Relaxed structures: InAs/InAs0.625P0.375 on InAs0.75P0.25(001)

Each layer is strained to the substrate's lattice, and an alloy is one quasirandom cell.

Bulk InAs0.625P0.375, strained in its (001) plane (InAs0.625P0.375), relaxed in r2SCAN+rVV10:
{"group": "Pm", "cell": {"a": 8.536, "b": 8.536, "c": 11.96, "beta": 90.0}, "sites": [["As", "1a", 0.2513, 0, 0.9354], ["As", "1a", 0.2523, 0, 0.4396], ["As", "1a", 0.7478, 0, 0.4393], ["As", "1b", 0.2521, 0.5, 0.4399], ["As", "2c", 0.5018, 0.2518, 0.1854], ["As", "2c", 0.998, 0.2518, 0.1853], ["As", "2c", 0.9984, 0.2518, 0.69], ["In", "1a", 0.5004, 0, 0.5708], ["In", "1a", 0.5056, 0, 0.06], ["In", "1a", 0.9941, 0, 0.0584], ["In", "1a", 0.9999, 0, 0.5646], ["In", "1b", 0.5002, 0.5, 0.0561], ["In", "1b", 0.5056, 0.5, 0.5669], ["In", "1b", 0.9944, 0.5, 0.5606], ["In", "1b", 0.9997, 0.5, 0.0545], ["In", "2c", 0.2506, 0.2503, 0.3115], ["In", "2c", 0.2554, 0.2556, 0.8116], ["In", "2c", 0.7448, 0.2503, 0.8154], ["In", "2c", 0.7493, 0.2558, 0.3155], ["P", "1a", 0.7484, 0, 0.935], ["P", "1b", 0.2515, 0.5, 0.9355], ["P", "1b", 0.7478, 0.5, 0.4397], ["P", "1b", 0.7485, 0.5, 0.9353], ["P", "2c", 0.5019, 0.2518, 0.6894]]}

A superlattice of the two layers (41 As, 48 In and 7 P atoms), relaxed in r2SCAN:
96
Lattice="8.5362 0 0 0 8.5362 0 0 0 36.3755" pbc="T T T"
In 0 4.272 0.789
In 4.268 4.303 0.762
In 0 8.532 0.795
In 4.268 8.503 0.769
As 2.142 4.274 2.309
As 6.394 4.274 2.309
As 2.141 8.53 2.313
As 6.395 8.53 2.313
In 2.142 2.135 3.836
In 6.394 2.135 3.836
In 2.135 6.401 3.849
In 6.401 6.401 3.849
As 0 2.134 5.363
As 4.268 2.134 5.377
As 0 6.402 5.378
As 4.268 6.402 5.381
In 0 0.003 6.904
In 4.268 0.001 6.909
In 0 4.265 6.904
In 4.268 4.267 6.91
As 2.133 0.001 8.439
As 6.403 0.001 8.439
As 2.133 4.267 8.439
As 6.403 4.267 8.439
In 2.134 2.134 9.97
In 6.402 2.134 9.97
In 2.134 6.402 9.97
In 6.402 6.402 9.97
As 0 2.135 11.5
As 4.268 2.135 11.5
As 0 6.401 11.501
As 4.268 6.401 11.503
In 0 0 13.029
In 4.268 0.002 13.032
In 0 4.268 13.031
In 4.268 4.266 13.034
As 2.132 0.004 14.561
As 6.404 0.004 14.561
As 2.132 4.264 14.565
As 6.404 4.264 14.565
In 2.123 2.132 16.1
In 6.413 2.132 16.1
In 2.134 6.404 16.086
In 6.402 6.404 16.086
As 0 2.13 17.647
As 4.268 2.131 17.616
As 0 6.406 17.616
As 4.268 6.406 17.615
In 4.268 4.268 19.137
In 4.268 0.001 19.151
In 0 4.284 19.158
In 0 8.521 19.173
As 2.143 4.279 20.673
As 6.393 4.278 20.673
As 2.143 8.526 20.697
As 6.393 8.526 20.697
In 2.136 2.145 22.198
In 6.4 2.145 22.198
In 2.176 6.391 22.232
In 6.36 6.391 22.232
As 0 2.158 23.724
As 4.268 2.154 23.726
As 0 6.381 23.716
P 4.268 6.38 23.709
In 4.268 4.319 25.235
In 0 8.534 25.207
In 4.268 8.484 25.158
In 0 4.273 25.286
P 2.15 4.284 26.697
P 6.386 4.284 26.697
As 2.15 8.521 26.703
As 6.386 8.521 26.703
In 2.182 2.18 28.153
In 6.354 2.18 28.153
In 2.137 6.357 28.199
In 6.399 6.357 28.199
As 0 2.148 29.634
P 4.268 2.15 29.632
P 0 6.383 29.625
P 4.268 6.386 29.629
In 4.268 8.533 31.042
In 0 4.317 31.126
In 4.268 4.27 31.076
In 0 8.482 31.091
As 2.151 4.287 32.626
As 6.385 4.287 32.626
As 2.151 8.516 32.6
As 6.385 8.516 32.6
In 2.135 2.127 34.111
In 6.401 2.127 34.111
In 2.193 6.408 34.172
In 6.343 6.408 34.172
As 0 2.13 35.641
As 4.268 2.13 35.643
As 0 6.406 35.636
P 4.268 6.406 35.67
